Relaxed surfaces of Cu2SiBeTe4 (I-4)

Miller indices refer to the conventional cell with roughly a = 5.8 Å, c = 11.6 Å. A slab's termination, or an adsorbate's site, needn't be the most stable one. Unless it was free, the lattice is the bulk crystal's, which may come from another functional.

A (110) slab (6 Be, 12 Cu, 6 Si and 24 Te atoms), relaxed in r2SCAN+rVV10 with the first 24 atoms held:
48
Lattice="8.293 0 0 0 11.4876 0 0 0 26.8224" pbc="T T F"
Cu 0 0 11.338
Si 4.147 0 11.338
Te 2.078 1.488 11.277
Si 0 5.744 11.338
Cu 4.147 5.744 11.338
Te 6.225 7.232 11.277
Te 6.215 1.488 11.399
Te 2.068 7.232 11.399
Cu 2.073 2.872 13.411
Be 6.22 2.872 13.411
Te 4.208 4.256 13.416
Te 8.232 4.256 13.406
Be 2.073 8.616 13.411
Cu 6.22 8.616 13.411
Te 0.061 10 13.416
Te 4.085 10 13.406
Te 6.225 1.488 15.423
Te 2.078 7.232 15.423
Si 0 0 15.484
Cu 4.147 0 15.484
Te 2.068 1.488 15.546
Cu 0 5.744 15.484
Si 4.147 5.744 15.484
Te 6.215 7.232 15.546
Te 1.79 7.491 6.719
Te 5.941 7.558 7.217
Cu 8.111 6.411 7.796
Si 3.696 6.854 8.147
Te 3.937 4.405 8.944
Cu 2.24 8.472 9.122
Te 8.257 4.337 9.224
Te 0.159 10.091 9.19
Te 4.34 10.134 9.245
Be 6.468 8.781 9.318
Be 2.067 3.363 9.842
Cu 5.986 3.592 10.076
Cu 2.307 9.335 16.747
Be 6.226 9.107 16.98
Be 1.826 3.038 17.504
Te 8.134 4.347 17.632
Te 3.953 4.39 17.578
Te 0.036 10.081 17.599
Cu 6.053 2.728 17.7
Te 4.356 10.149 17.879
Si 4.597 1.11 18.676
Cu 0.182 0.667 19.026
Te 2.352 1.814 19.605
Te 6.503 1.747 20.103
